Relaxed crystal structures

Hf9Mo4P (P63/mmc), relaxed in r2SCAN:
{"group": "P6_3/mmc", "cell": {"a": 8.616, "c": 8.581}, "sites": [["Hf", "6h", 0.5395, 0.079, 0.25], ["Hf", "12k", 0.1979, 0.3958, 0.047], ["Mo", "2a", 0, 0, 0], ["Mo", "6h", 0.8901, 0.7802, 0.25], ["P", "2c", "1/3", "2/3", 0.25]]}

Sc2Hf3P6 (C2/m), relaxed in r2SCAN:
{"group": "C2/m", "cell": {"a": 6.41, "b": 11.109, "c": 6.485, "beta": 109.28}, "sites": [["Sc", "4g", 0, 0.1674, 0], ["Hf", "2c", 0, 0, 0.5], ["Hf", "4h", 0, 0.666, 0.5], ["P", "4i", 0.2521, 0, 0.2535], ["P", "8j", 0.2508, 0.3338, 0.2529]]}

Y6Hf7P14 (R-3), relaxed in r2SCAN:
{"group": "R-3", "cell": {"a": 10.05, "c": 19.12}, "sites": [["Y", "18f", 0.423, 0.1408, 0.0001], ["Hf", "3b", 0, 0, 0.5], ["Hf", "18f", 0.4311, 0.143, 0.4992], ["P", "6c", 0, 0, 0.2448], ["P", "18f", 0.4317, 0.1448, 0.2433], ["P", "18f", 0.5714, 0.8566, 0.2439]]}

MoNiP6 (C2/m), relaxed in r2SCAN:
{"group": "I2/m", "cell": {"a": 8.168, "b": 8.004, "c": 8.102, "beta": 92.49}, "sites": [["Mo", "4e", 0.25, 0.25, 0.25], ["Ni", "4f", 0.25, 0.25, 0.75], ["P", "8j", 0.988, 0.3565, 0.138], ["P", "8j", 0.3589, 0.1391, 0.9918], ["P", "4i", 0.1312, 0, 0.3679], ["P", "4i", 0.8579, 0, 0.3498]]}

BaHf12P15 (P-62m), relaxed in r2SCAN:
{"group": "P-62m", "cell": {"a": 6.415, "c": 16.927}, "sites": [["Ba", "1a", 0, 0, 0], ["P", "6i", 0.3371, 0, 0.1408], ["Hf", "6i", 0.6678, 0, 0.222], ["P", "2e", 0, 0, 0.3186], ["P", "4h", "1/3", "2/3", 0.3182], ["Hf", "6i", 0.3337, 0, 0.4063], ["P", "3g", 0.6668, 0, 0.5]]}

Ca2Hf9P12 (C2/m), relaxed in r2SCAN:
{"group": "C2/m", "cell": {"a": 6.451, "b": 11.177, "c": 12.93, "beta": 99.56}, "sites": [["Ca", "4g", 0, 0.3333, 0], ["P", "4i", 0.3796, 0, 0.1477], ["P", "8j", 0.384, 0.3348, 0.1477], ["Hf", "4i", 0.7534, 0, 0.26], ["Hf", "8j", 0.7534, 0.3333, 0.2603], ["P", "4i", 0.1272, 0, 0.3816], ["P", "8j", 0.1274, 0.3333, 0.3822], ["Hf", "2d", 0, 0.5, 0.5], ["Hf", "4h", 0, 0.1662, 0.5]]}
